Relaxed structures from a DFT study of these cases:
- MoOF4 adsorbed on a full inhibitor layer of butanethiol (bound by BuSH → C4H9S* + ½ H2; 5.9 per nm²) on bare Mo(110)
- the reaction [C4H9S]* + MoOF4 → F* + [C4H9S]MoOF3* at a full inhibitor layer of butanethiol (bound by BuSH → C4H9S* + ½ H2; 5.9 per nm²) on bare Mo(110)
- the reaction MoOF4 → MoOF3* + F* at a full inhibitor layer of butanethiol (bound by BuSH → C4H9S* + ½ H2; 5.9 per nm²) on bare Mo(110)
- MoOF4 adsorbed on a full inhibitor layer of butanethiol (bound by BuSH → C4H9S* + ½ H2; 5.9 per nm²), less one molecule per cell, on bare Mo(110)
- the reaction [C4H9S]* + MoOF4 → F* + [C4H9S]MoOF3* at a full inhibitor layer of butanethiol (bound by BuSH → C4H9S* + ½ H2; 5.9 per nm²), less one molecule per cell, on bare Mo(110)
- the reaction MoOF4 → MoF4* + O* at a full inhibitor layer of butanethiol (bound by BuSH → C4H9S* + ½ H2; 5.9 per nm²), less one molecule per cell, on bare Mo(110)
- the reaction MoOF4 → MoOF4* (between the inhibitors) at a full inhibitor layer of butanethiol (bound by BuSH → C4H9S* + ½ H2; 5.9 per nm²), less one molecule per cell, on bare Mo(110)
- the reaction MoOF4 → MoOF3* + F* at a full inhibitor layer of butanethiol (bound by BuSH → C4H9S* + ½ H2; 5.9 per nm²), less one molecule per cell, on bare Mo(110)

They can include metastable forms and reference structures, such as a clean host or a free molecule. Learned potentials proposed many of the starting structures, and made any amorphous part.

A slab (C36F4H81Mo89OS9), relaxed in r2SCAN+rVV10 with the first 44 atoms held:
220
Lattice="12.9631 0 0 -6.1003 11.8623 0 0 0 30" pbc="T T F"
Mo 6.482 0 6
Mo 9.15 0.539 6
Mo 11.819 1.078 6
Mo 1.525 1.618 6
Mo 4.194 2.157 6
Mo 6.863 2.696 6
Mo 9.532 3.235 6
Mo -0.762 3.774 6
Mo 1.906 4.314 6
Mo 4.575 4.853 6
Mo 7.244 5.392 6
Mo -3.05 5.931 6
Mo -0.381 6.47 6
Mo 2.288 7.01 6
Mo 4.957 7.549 6
Mo 7.625 8.088 6
Mo -2.669 8.627 6
Mo 0 9.166 6
Mo 2.669 9.706 6
Mo 5.338 10.245 6
Mo -4.957 10.784 6
Mo -2.288 11.323 6
Mo 0 0 8.223
Mo 2.669 0.539 8.223
Mo 5.338 1.078 8.223
Mo 8.007 1.618 8.223
Mo 10.676 2.157 8.223
Mo 0.381 2.696 8.223
Mo 3.05 3.235 8.223
Mo 5.719 3.774 8.223
Mo 8.388 4.314 8.223
Mo -1.906 4.853 8.223
Mo 0.763 5.392 8.223
Mo 3.431 5.931 8.223
Mo 6.1 6.47 8.223
Mo 8.769 7.01 8.223
Mo -1.525 7.549 8.223
Mo 1.144 8.088 8.223
Mo 3.813 8.627 8.223
Mo 6.482 9.166 8.223
Mo -3.813 9.706 8.223
Mo -1.144 10.245 8.223
Mo 1.525 10.784 8.223
Mo 4.194 11.323 8.223
Mo 9.144 0.538 10.449
Mo 11.794 1.097 10.426
Mo 1.543 1.606 10.445
Mo 6.836 2.722 10.432
Mo 1.886 4.343 10.444
Mo -3.054 5.947 10.443
Mo 7.61 8.097 10.439
Mo -2.657 8.618 10.444
Mo 2.651 9.715 10.425
Mo 5.351 10.223 10.436
Mo -2.306 11.339 10.423
Mo 0.392 11.842 10.431
Mo 4.179 2.163 10.466
Mo 9.547 3.241 10.491
Mo -0.771 3.772 10.473
Mo 4.56 4.855 10.454
Mo 7.245 5.38 10.451
Mo -0.407 6.473 10.47
Mo 2.292 6.998 10.453
Mo 4.969 7.542 10.464
Mo 0.013 9.166 10.459
Mo -4.95 10.785 10.451
Mo 7.961 1.598 12.548
Mo 6.85 11.852 12.548
Mo 5.332 1.043 12.576
Mo 0.377 2.67 12.576
Mo 3.078 3.208 12.617
Mo 6.108 6.469 12.597
Mo 8.794 6.977 12.585
Mo 1.169 8.081 12.589
Mo 3.833 8.608 12.572
Mo -3.779 9.682 12.562
Mo -1.13 10.243 12.566
Mo 4.213 11.274 12.559
Mo 10.611 2.081 12.749
Mo 5.762 3.774 12.676
Mo 8.37 4.324 12.656
Mo -1.881 4.83 12.707
Mo 0.837 5.385 12.655
Mo 3.433 5.92 12.697
Mo -1.499 7.54 12.695
Mo 6.511 9.178 12.729
Mo 2.622 0.495 12.767
Mo 1.535 10.788 12.752
S 9.123 0.551 14.349
S 3.958 1.855 14.401
S -1.025 3.323 14.412
S 5.183 7.951 14.443
S 0.179 9.473 14.423
S -4.895 10.914 14.382
S -2.824 6.541 14.535
S 7.144 3.736 14.702
S 2.179 5.178 14.687
H 7.34 6.012 15.554
H 2.37 7.407 15.637
H -2.668 8.643 15.676
H 5.132 9.882 15.81
H 0.06 11.304 15.904
H 1.019 0.732 16.021
H -0.809 4.986 16.044
C 7.075 5.052 16.004
C 9.024 1.061 16.123
H 8.974 2.15 16.061
H 3.977 3.485 16.082
C 2.114 6.43 16.054
C -2.861 7.634 16.051
C 5.075 8.825 16.086
C 0.059 10.232 16.119
C -5.033 11.508 16.14
C 3.91 2.399 16.174
C -1.02 3.924 16.162
H 6.033 5.099 16.336
H 11.121 0.788 16.449
H 1.072 6.459 16.386
H -3.899 7.58 16.389
H 4.063 8.62 16.444
H 8.06 0.699 16.485
H 2.909 2.152 16.534
H 10.916 3.812 16.516
H -0.934 9.959 16.483
H 6.958 11.156 16.49
H 5.972 1.975 16.575
H 0.983 3.348 16.635
H -2.946 11.324 16.598
H 7.117 8.62 16.706
H 2.127 10.037 16.654
H 9.038 4.683 16.759
H 4.076 6.039 16.823
H -0.871 7.292 16.771
C 10.178 0.596 16.977
C 5.002 1.861 17.074
C -0.013 3.28 17.088
C 8.007 4.652 17.134
C -1.901 7.214 17.142
C 6.114 8.433 17.111
C 1.143 9.84 17.099
C -3.911 11.088 17.064
H 4.02 11.377 17.139
H -0.238 2.219 17.227
C 3.038 5.993 17.178
H -3.935 10.004 17.211
H 4.857 0.793 17.262
H 6.053 7.36 17.311
H 1.096 8.765 17.295
H 7.811 3.609 17.409
H 2.842 4.941 17.412
H -2.068 6.164 17.399
H 10.27 2.407 18.124
H 8.1 6.557 18.135
H 2.091 1.024 18.235
H 5.15 3.699 18.169
H 3.047 7.872 18.233
H -1.932 9.114 18.156
H 5.951 10.288 18.181
H 1.008 11.691 18.18
C 10.167 1.333 18.314
H 0.159 5.07 18.261
C 5.004 2.636 18.394
C -0.027 4.003 18.438
C 7.893 5.512 18.387
C -2.062 8.056 18.404
C 5.915 9.218 18.407
C 0.99 10.62 18.405
C -4.04 11.805 18.41
C 2.886 6.813 18.453
H 12.206 0.719 18.713
H 6.856 5.484 18.742
H 9.195 1.211 18.8
H 1.852 6.732 18.807
H -3.091 7.954 18.769
H 4.905 9.03 18.787
H -0.003 10.421 18.824
H -5.03 11.597 18.828
H 7.061 2.188 18.937
H 4.013 2.559 18.858
H -1.03 3.939 18.877
H 2.004 3.534 19.032
H 3.056 10.42 19.032
H -1.975 11.555 19.036
H 7.95 9.058 19.136
H 9.87 5.074 19.169
H 4.877 6.452 19.227
H -0.056 7.782 19.175
C 11.268 0.867 19.254
C 6.063 2.172 19.382
C 0.99 3.47 19.435
C 2.052 10.306 19.449
C -2.983 11.424 19.436
C 8.826 5.042 19.493
C -1.091 7.668 19.509
C 6.93 8.895 19.493
C 3.838 6.366 19.553
H 5.876 1.153 19.727
H 0.793 2.427 19.689
H -3.087 10.383 19.746
H 4.917 11.789 19.748
H 8.612 4.013 19.788
H 3.662 5.323 19.826
H -1.233 6.629 19.816
H 6.854 7.854 19.814
H 1.961 9.281 19.816
H 11.486 1.618 20.016
H 3.031 0.182 20.33
H 6.097 2.813 20.264
H 1.981 10.977 20.307
H 0.96 4.041 20.365
H 8.744 5.66 20.39
H -1.223 8.295 20.393
H 6.779 9.526 20.37
H 3.723 6.971 20.454
F 8.655 1.859 21.065
F 10.669 3.385 21.405
F 3.814 11.806 22.152
Mo 10.102 1.809 22.284
F 11.933 1.47 22.516
O 9.494 2.266 23.756

A slab (C36F4H81Mo89OS9), relaxed in r2SCAN+rVV10 with the first 44 atoms held:
220
Lattice="12.9631 0 0 -6.1003 11.8623 0 0 0 30" pbc="T T F"
Mo 6.482 0 6
Mo 9.15 0.539 6
Mo 11.819 1.078 6
Mo 1.525 1.618 6
Mo 4.194 2.157 6
Mo 6.863 2.696 6
Mo 9.532 3.235 6
Mo -0.762 3.774 6
Mo 1.906 4.314 6
Mo 4.575 4.853 6
Mo 7.244 5.392 6
Mo -3.05 5.931 6
Mo -0.381 6.47 6
Mo 2.288 7.01 6
Mo 4.957 7.549 6
Mo 7.625 8.088 6
Mo -2.669 8.627 6
Mo 0 9.166 6
Mo 2.669 9.706 6
Mo 5.338 10.245 6
Mo -4.957 10.784 6
Mo -2.288 11.323 6
Mo 0 0 8.223
Mo 2.669 0.539 8.223
Mo 5.338 1.078 8.223
Mo 8.007 1.618 8.223
Mo 10.676 2.157 8.223
Mo 0.381 2.696 8.223
Mo 3.05 3.235 8.223
Mo 5.719 3.774 8.223
Mo 8.388 4.314 8.223
Mo -1.906 4.853 8.223
Mo 0.763 5.392 8.223
Mo 3.431 5.931 8.223
Mo 6.1 6.47 8.223
Mo 8.769 7.01 8.223
Mo -1.525 7.549 8.223
Mo 1.144 8.088 8.223
Mo 3.813 8.627 8.223
Mo 6.482 9.166 8.223
Mo -3.813 9.706 8.223
Mo -1.144 10.245 8.223
Mo 1.525 10.784 8.223
Mo 4.194 11.323 8.223
Mo 11.786 1.097 10.42
Mo 6.847 2.718 10.442
Mo 7.251 5.38 10.441
Mo -3.052 5.951 10.449
Mo 2.312 6.999 10.418
Mo 7.61 8.091 10.439
Mo 2.658 9.71 10.435
Mo 5.353 10.221 10.424
Mo -4.954 10.785 10.435
Mo -2.304 11.344 10.425
Mo 0.403 11.84 10.425
Mo 9.14 0.538 10.457
Mo 1.546 1.624 10.474
Mo 4.191 2.15 10.456
Mo 9.542 3.234 10.489
Mo -0.782 3.769 10.483
Mo 1.888 4.327 10.455
Mo 4.551 4.838 10.477
Mo -0.391 6.477 10.477
Mo 4.974 7.549 10.457
Mo -2.657 8.614 10.453
Mo 0.007 9.166 10.451
Mo -3.794 9.675 12.549
Mo -1.14 10.266 12.543
Mo 6.825 11.852 12.546
Mo 5.316 1.079 12.565
Mo 7.946 1.601 12.561
Mo 0.324 2.656 12.594
Mo 0.801 5.413 12.602
Mo 3.457 5.949 12.635
Mo 6.102 6.487 12.603
Mo 8.818 6.978 12.603
Mo 1.207 8.081 12.559
Mo 3.816 8.619 12.606
Mo 4.197 11.293 12.558
Mo 2.602 0.477 12.737
Mo 5.781 3.801 12.674
Mo 8.368 4.334 12.665
Mo -1.879 4.82 12.675
Mo 6.521 9.179 12.693
Mo 10.592 2.094 12.774
Mo 3.043 3.257 12.786
Mo -1.487 7.567 12.764
Mo 1.51 10.783 12.761
S 0.053 9.181 14.329
S 9.073 0.432 14.366
S 3.922 1.692 14.385
S -1.092 3.355 14.449
S 5.264 7.917 14.43
S -4.924 10.945 14.391
S 2.35 4.853 14.499
S -2.852 6.642 14.612
S 7.125 3.786 14.739
H 7.754 5.943 15.626
H 6.02 5.661 15.781
H -2.646 8.736 15.812
H 1.197 0.886 15.925
H 4.261 4.578 15.871
C 7.002 5.208 15.919
H 6.237 9.536 15.888
H -1.322 11.404 15.898
H 6.063 0.709 16.071
C 3.307 5.068 16.073
C -3.14 7.794 16.057
H 8.745 7.98 16.066
C 5.726 8.599 16.111
C -5.237 11.717 16.065
C 9.242 0.221 16.206
C 4.117 1.538 16.207
C -1.25 3.945 16.197
H -0.651 4.861 16.205
H 3.483 6.142 16.175
C 0.193 9.259 16.162
H 6.636 11.738 16.152
H 10.662 4.23 16.295
H 0.719 10.196 16.348
H 4.198 11.842 16.344
H 1.891 7.962 16.391
H 3.747 9.325 16.359
H 2.559 11.19 16.445
C 5.091 0.412 16.484
H 6.44 7.895 16.541
H -0.823 9.37 16.545
H 3.127 1.363 16.632
H 4.491 2.502 16.555
H 0.347 7.171 16.65
H 9.408 2.284 16.757
C 0.897 8.102 16.828
H 7.78 1.665 16.852
C 8.824 1.405 17.048
C 4.511 8.842 16.979
H 0.21 2.645 17.097
H 2.297 3.461 17.076
H -3.513 10.913 17.065
C -4.585 11.041 17.249
H 11.515 2.101 17.296
C -0.811 2.991 17.285
C 2.607 4.49 17.283
C 7.192 4.736 17.347
H -1.6 6.932 17.287
H 4.084 7.889 17.314
C -2.664 7.178 17.357
H -4.998 10.035 17.378
H 6.522 3.89 17.545
H 8.207 4.348 17.482
H 1.693 5.057 17.483
H -3.183 6.225 17.516
H 5.357 10.61 17.862
C 5.211 0.046 17.967
H 5.927 6.276 18.134
H 0.018 11.318 18.115
H 7.63 6.663 18.189
C 4.82 9.714 18.197
H -1.713 11.245 18.244
H 4.417 3.923 18.288
C 6.913 5.85 18.349
C 0.978 8.428 18.321
H 1.724 0.994 18.381
H -2.353 9.027 18.419
C 9.031 1.1 18.535
C 3.519 4.509 18.508
H 1.623 9.302 18.461
C -4.818 11.86 18.519
H 0.206 0.168 18.634
H 5.962 1.978 18.601
C -0.877 3.706 18.639
H -0.128 4.505 18.646
C -2.894 8.085 18.563
H -3.954 8.356 18.617
H 3.881 10.06 18.634
H 10.047 0.718 18.689
H -1.844 4.214 18.725
H 3.872 5.53 18.686
H -0.01 8.743 18.672
H 8.36 0.278 18.822
C 5.227 1.233 18.917
H 2.495 7.008 18.925
H 6.591 8.665 18.916
H 4.254 1.725 18.954
H 9.413 3.146 19.108
H 0.839 6.416 19.1
C 1.479 7.297 19.196
C 5.623 9.014 19.283
C 8.797 2.305 19.432
H 7.757 2.626 19.403
H 2.489 2.952 19.608
H 5.075 8.149 19.666
H -3.185 11.106 19.75
H 0.316 2.325 19.811
C -0.667 2.795 19.838
C 2.851 3.971 19.764
C 6.961 5.401 19.802
H -1.406 7.164 19.844
C -4.269 11.229 19.791
H 5.487 0.92 19.928
H 11.547 2.002 19.874
C -2.464 7.435 19.87
H 6.222 4.619 19.995
H -4.711 10.247 19.963
H 1.996 4.584 20.052
H 7.939 4.992 20.064
H -3.037 6.524 20.059
H 5.8 9.684 20.125
H 1.492 7.599 20.243
H 9.042 2.08 20.468
H 6.754 6.232 20.479
H 3.546 3.948 20.605
F 0.401 10.519 20.6
H -2.612 8.107 20.717
F 2.812 9.714 20.662
H -4.497 11.849 20.66
H -0.74 3.355 20.772
F 9.616 0.064 21.678
F 7.177 0.846 21.709
Mo 1.874 11.001 21.691
O 1.649 10.338 23.194

A slab (C36F4H81Mo89OS9, net moment 0.6 μB), relaxed in r2SCAN+rVV10 with the first 44 atoms held:
220
Lattice="12.9631 0 0 -6.1003 11.8623 0 0 0 30" pbc="T T F"
Mo 6.482 0 6
Mo 9.15 0.539 6
Mo 11.819 1.078 6
Mo 1.525 1.618 6
Mo 4.194 2.157 6
Mo 6.863 2.696 6
Mo 9.532 3.235 6
Mo -0.762 3.774 6
Mo 1.906 4.314 6
Mo 4.575 4.853 6
Mo 7.244 5.392 6
Mo -3.05 5.931 6
Mo -0.381 6.47 6
Mo 2.288 7.01 6
Mo 4.957 7.549 6
Mo 7.625 8.088 6
Mo -2.669 8.627 6
Mo 0 9.166 6
Mo 2.669 9.706 6
Mo 5.338 10.245 6
Mo -4.957 10.784 6
Mo -2.288 11.323 6
Mo 0 0 8.223
Mo 2.669 0.539 8.223
Mo 5.338 1.078 8.223
Mo 8.007 1.618 8.223
Mo 10.676 2.157 8.223
Mo 0.381 2.696 8.223
Mo 3.05 3.235 8.223
Mo 5.719 3.774 8.223
Mo 8.388 4.314 8.223
Mo -1.906 4.853 8.223
Mo 0.763 5.392 8.223
Mo 3.431 5.931 8.223
Mo 6.1 6.47 8.223
Mo 8.769 7.01 8.223
Mo -1.525 7.549 8.223
Mo 1.144 8.088 8.223
Mo 3.813 8.627 8.223
Mo 6.482 9.166 8.223
Mo -3.813 9.706 8.223
Mo -1.144 10.245 8.223
Mo 1.525 10.784 8.223
Mo 4.194 11.323 8.223
Mo 9.144 0.539 10.449
Mo 11.795 1.097 10.426
Mo 1.543 1.607 10.445
Mo 6.836 2.723 10.432
Mo 1.886 4.343 10.444
Mo -3.055 5.948 10.443
Mo 7.61 8.097 10.439
Mo -2.657 8.617 10.444
Mo 2.651 9.715 10.425
Mo 5.35 10.223 10.435
Mo -2.305 11.339 10.423
Mo 0.392 11.843 10.432
Mo 4.179 2.163 10.466
Mo 9.547 3.241 10.491
Mo -0.771 3.773 10.473
Mo 4.56 4.855 10.454
Mo 7.245 5.38 10.451
Mo -0.407 6.473 10.469
Mo 2.292 6.998 10.453
Mo 4.969 7.542 10.464
Mo 0.013 9.166 10.458
Mo -4.95 10.785 10.451
Mo 7.96 1.599 12.548
Mo 6.85 11.852 12.548
Mo 5.331 1.043 12.577
Mo 0.377 2.67 12.576
Mo 3.077 3.208 12.617
Mo 6.108 6.469 12.597
Mo 8.795 6.977 12.586
Mo 1.169 8.081 12.589
Mo 3.832 8.608 12.573
Mo -3.779 9.682 12.562
Mo -1.129 10.243 12.567
Mo 4.213 11.274 12.558
Mo 10.611 2.081 12.748
Mo 5.763 3.774 12.675
Mo 8.371 4.324 12.656
Mo -1.88 4.83 12.707
Mo 0.837 5.384 12.655
Mo 3.434 5.92 12.698
Mo -1.498 7.54 12.695
Mo 6.511 9.178 12.73
Mo 2.622 0.495 12.767
Mo 1.535 10.788 12.752
S 9.121 0.55 14.348
S 3.957 1.854 14.4
S -1.026 3.322 14.412
S 5.182 7.95 14.443
S 0.18 9.474 14.423
S -4.896 10.913 14.382
S -2.823 6.54 14.535
S 7.144 3.734 14.7
S 2.18 5.173 14.685
H 7.34 6.01 15.552
H 2.37 7.402 15.638
H -2.667 8.64 15.676
H 5.133 9.878 15.812
H 0.061 11.301 15.906
H 1.018 0.728 16.023
H -0.811 4.984 16.044
C 7.075 5.049 16.002
C 9.024 1.058 16.122
H 8.974 2.147 16.06
H 3.977 3.483 16.082
C 2.115 6.424 16.055
C -2.859 7.632 16.052
C 5.075 8.821 16.088
C 0.061 10.229 16.121
C -5.032 11.505 16.141
C 3.91 2.397 16.174
C -1.02 3.921 16.163
H 6.034 5.095 16.335
H 11.122 0.784 16.442
H 1.073 6.452 16.387
H -3.898 7.577 16.39
H 4.063 8.616 16.445
H 8.061 0.696 16.484
H 2.909 2.149 16.534
H 10.916 3.807 16.517
H -0.932 9.954 16.484
H 6.959 11.151 16.491
H 5.972 1.973 16.574
H 0.984 3.346 16.636
H -2.945 11.321 16.599
H 7.118 8.615 16.706
H 2.129 10.034 16.655
H 9.039 4.68 16.756
H 4.077 6.034 16.824
H -0.87 7.29 16.772
C 10.18 0.593 16.972
C 5.003 1.859 17.073
C -0.012 3.278 17.089
C 8.009 4.65 17.132
C -1.9 7.211 17.143
C 6.115 8.428 17.111
C 1.145 9.837 17.099
C -3.91 11.085 17.065
H 4.021 11.374 17.135
H -0.237 2.217 17.228
C 3.039 5.988 17.178
H -3.934 10.001 17.212
H 4.858 0.792 17.262
H 6.053 7.355 17.312
H 1.098 8.762 17.296
H 7.813 3.608 17.409
H 2.843 4.935 17.414
H -2.067 6.161 17.4
H 10.273 2.403 18.121
H 8.101 6.556 18.13
H 2.09 1.02 18.236
H 5.15 3.697 18.168
H 3.048 7.867 18.234
H -1.931 9.111 18.158
H 5.951 10.283 18.183
H 1.011 11.689 18.182
C 10.173 1.329 18.31
H 0.159 5.067 18.262
C 5.005 2.634 18.394
C -0.027 4.001 18.439
C 7.895 5.511 18.383
C -2.061 8.053 18.406
C 5.915 9.213 18.407
C 0.993 10.618 18.406
C -4.04 11.802 18.41
C 2.888 6.807 18.454
H 12.212 0.712 18.698
H 6.858 5.483 18.74
H 9.204 1.206 18.802
H 1.854 6.726 18.808
H -3.089 7.95 18.77
H 4.906 9.025 18.788
H 0 10.419 18.825
H -5.029 11.593 18.83
H 7.063 2.188 18.938
H 4.014 2.556 18.857
H -1.028 3.935 18.879
H 2.005 3.531 19.032
H 3.059 10.418 19.033
H -1.974 11.554 19.039
H 7.951 9.053 19.137
C 11.279 0.863 19.244
H 9.873 5.073 19.165
H 4.879 6.447 19.228
H -0.055 7.778 19.177
C 6.065 2.171 19.381
C 0.991 3.468 19.436
C 2.055 10.303 19.45
C -2.983 11.422 19.437
C 8.829 5.044 19.489
C -1.089 7.663 19.511
C 6.93 8.89 19.493
C 3.839 6.361 19.554
H 5.879 1.153 19.727
H 0.793 2.426 19.691
H -3.086 10.381 19.748
H 4.925 11.788 19.744
H 8.616 4.017 19.79
H 3.663 5.318 19.828
H -1.232 6.625 19.817
H 6.854 7.849 19.814
H 1.963 9.279 19.817
H 11.498 1.613 20.005
H 3.029 0.179 20.331
H 6.098 2.812 20.263
H 1.986 10.975 20.307
H 0.96 4.038 20.366
H 8.749 5.668 20.381
H -1.221 8.291 20.394
H 6.778 9.521 20.371
H 3.724 6.967 20.455
F 8.653 1.856 21.032
F 10.68 3.374 21.363
F 3.816 11.79 22.109
Mo 10.103 1.802 22.267
F 11.945 1.453 22.47
O 9.503 2.258 23.744

A slab (C36F4H81Mo89OS9), relaxed in r2SCAN+rVV10 with the first 44 atoms held:
220
Lattice="12.9631 0 0 -6.1003 11.8623 0 0 0 30" pbc="T T F"
Mo 6.482 0 6
Mo 9.15 0.539 6
Mo 11.819 1.078 6
Mo 1.525 1.618 6
Mo 4.194 2.157 6
Mo 6.863 2.696 6
Mo 9.532 3.235 6
Mo -0.762 3.774 6
Mo 1.906 4.314 6
Mo 4.575 4.853 6
Mo 7.244 5.392 6
Mo -3.05 5.931 6
Mo -0.381 6.47 6
Mo 2.288 7.01 6
Mo 4.957 7.549 6
Mo 7.625 8.088 6
Mo -2.669 8.627 6
Mo 0 9.166 6
Mo 2.669 9.706 6
Mo 5.338 10.245 6
Mo -4.957 10.784 6
Mo -2.288 11.323 6
Mo 0 0 8.223
Mo 2.669 0.539 8.223
Mo 5.338 1.078 8.223
Mo 8.007 1.618 8.223
Mo 10.676 2.157 8.223
Mo 0.381 2.696 8.223
Mo 3.05 3.235 8.223
Mo 5.719 3.774 8.223
Mo 8.388 4.314 8.223
Mo -1.906 4.853 8.223
Mo 0.763 5.392 8.223
Mo 3.431 5.931 8.223
Mo 6.1 6.47 8.223
Mo 8.769 7.01 8.223
Mo -1.525 7.549 8.223
Mo 1.144 8.088 8.223
Mo 3.813 8.627 8.223
Mo 6.482 9.166 8.223
Mo -3.813 9.706 8.223
Mo -1.144 10.245 8.223
Mo 1.525 10.784 8.223
Mo 4.194 11.323 8.223
Mo 9.157 0.54 10.429
Mo 11.808 1.096 10.427
Mo 6.858 2.718 10.415
Mo 4.545 4.877 10.407
Mo 7.268 5.373 10.415
Mo 9.894 5.934 10.411
Mo 4.957 7.541 10.429
Mo 7.604 8.126 10.404
Mo 2.638 9.718 10.407
Mo 5.364 10.23 10.422
Mo 1.54 1.618 10.451
Mo 4.196 2.155 10.471
Mo 9.531 3.229 10.52
Mo -0.763 3.764 10.482
Mo 1.916 4.324 10.467
Mo -0.397 6.471 10.473
Mo 2.274 6.984 10.482
Mo -2.662 8.661 10.474
Mo 0.002 9.154 10.515
Mo -4.962 10.781 10.451
Mo -2.276 11.32 10.48
Mo 0.384 11.861 10.513
Mo 5.746 3.816 12.52
Mo 6.122 6.456 12.524
Mo 8.76 7.003 12.492
Mo 3.83 8.629 12.502
Mo 4.243 11.26 12.5
Mo 2.644 0.534 12.624
Mo 5.303 1.104 12.623
Mo 0.363 2.648 12.576
Mo 3.121 3.234 12.637
Mo -1.906 4.73 12.639
Mo 1.193 8.099 12.639
Mo -6.041 11.813 12.589
Mo 7.937 1.7 12.655
Mo -1.606 7.432 12.707
Mo 6.475 9.146 12.746
Mo -3.737 9.639 12.657
Mo 1.593 10.869 12.693
Mo 10.637 2.045 12.753
Mo 8.372 4.389 12.791
Mo 0.906 5.317 12.774
Mo 3.477 5.95 12.777
Mo -1.051 10.247 12.764
O 0.009 6.912 13.857
S 9.169 0.445 14.318
S 4.963 7.581 14.331
S 6.951 3.207 14.462
S -1.112 3.277 14.451
S 9.578 5.968 14.457
S 3.454 1.777 14.573
F 0.446 10.592 14.558
S 7.355 10.585 14.598
F 1.861 8.484 14.69
S -2.351 9.555 14.741
S 2.296 5.037 14.791
Mo -0.221 8.582 14.916
H 1.513 2.594 15.71
H 7.74 6.769 15.757
H 7.454 0.663 15.903
H 0.753 6.48 15.891
H -3.804 7.821 15.875
H 5.332 10.75 15.919
C 2.293 1.904 16.038
H 5.289 3.845 16.02
H 10.181 3.864 16.008
C 8.814 6.789 15.962
F -1.152 7.239 16.032
H -3.521 11.144 16.046
H 12.462 0.313 16.07
C 8.527 0.542 16.053
C 6.378 3.845 16.114
H 6.727 4.879 16.12
C 4.749 8.015 16.119
H 3.753 8.463 16.146
C 6.357 11.083 16.089
H 1.843 0.921 16.178
C -1.713 3.697 16.154
C 1.734 6.133 16.192
H 2.393 6.991 16.264
H 5.484 8.798 16.277
C -2.681 10.503 16.289
H 8.941 1.474 16.438
H -1.248 4.663 16.372
H 4.643 0.38 16.471
H 2.297 10.316 16.522
F 0.358 9.128 16.724
H -0.592 10.754 16.761
H 4.333 6.037 16.898
C -1.535 11.258 16.936
H 10.996 1.741 17.027
H -3.042 9.71 16.952
C 2.715 11.229 16.954
H 3.792 11.091 17.076
H 3.256 3.443 17.164
H 5.961 6.616 17.211
C 4.914 6.927 17.16
H 6.463 2.052 17.294
C 2.992 2.39 17.296
H -0.395 2.458 17.327
C 11.501 2.687 17.251
H 7.936 3.01 17.337
C 6.843 3.078 17.329
C 9.196 6.193 17.296
H 7.025 9.447 17.336
H 3.931 1.856 17.443
H 1.048 4.475 17.366
H 8.8 5.176 17.392
H -2.678 6.131 17.354
C 6.976 10.543 17.367
H -4.948 10.875 17.429
C 1.57 5.425 17.52
H 2.54 5.181 17.968
H -0.253 6.402 18.106
H 1.003 11.652 18.171
H -3.904 8.072 18.33
C 2.075 11.489 18.319
H 7.599 7.117 18.431
H 3.393 7.722 18.438
C 2.134 2.217 18.55
H 1.235 2.832 18.473
H 9.913 3.462 18.474
C 0.765 6.29 18.492
C 8.693 7.048 18.458
H 1.169 7.308 18.493
C 4.462 7.497 18.506
C -1.744 11.351 18.452
H 1.782 1.18 18.604
C 10.986 3.261 18.575
H 5.286 3.838 18.596
C 6.377 3.751 18.613
H 6.764 4.775 18.64
H 5.215 10.705 18.607
C 6.267 11.002 18.633
H 12.373 0.232 18.656
H 8.575 0.558 18.738
H -1.511 4.239 18.736
H 4.958 8.463 18.656
H -2.765 11.677 18.674
H -2.091 9.229 18.817
H 5.012 0.271 18.853
H 1.868 9.422 18.882
H -0.427 9.724 19.011
C -1.456 10.041 19.179
C 2.272 10.345 19.301
H 3.329 10.182 19.524
H 4.25 5.635 19.604
H 10.708 1.416 19.69
C 4.722 6.612 19.715
C 11.218 2.377 19.791
C 2.872 2.581 19.83
H 3.185 3.628 19.814
C 9.145 6.507 19.808
H 6.428 1.98 19.866
H -0.681 2.175 19.94
H 7.908 2.936 19.918
C 6.817 3.002 19.863
H 0.379 4.706 19.936
C 0.759 5.732 19.909
H 5.791 6.446 19.871
H -2.727 6.474 19.862
H 6.899 9.361 19.904
C 6.93 10.454 19.889
H -4.981 10.75 19.936
H 3.766 1.967 19.959
H 8.775 5.49 19.969
H 1.759 10.541 20.245
H 1.767 5.714 20.331
H -1.628 10.141 20.254
H 0.133 6.334 20.571
H 4.322 7.073 20.621
H 8.787 7.129 20.631
H 2.238 2.444 20.709
H 10.843 2.86 20.696
H 6.465 3.498 20.769
H 6.439 10.815 20.795
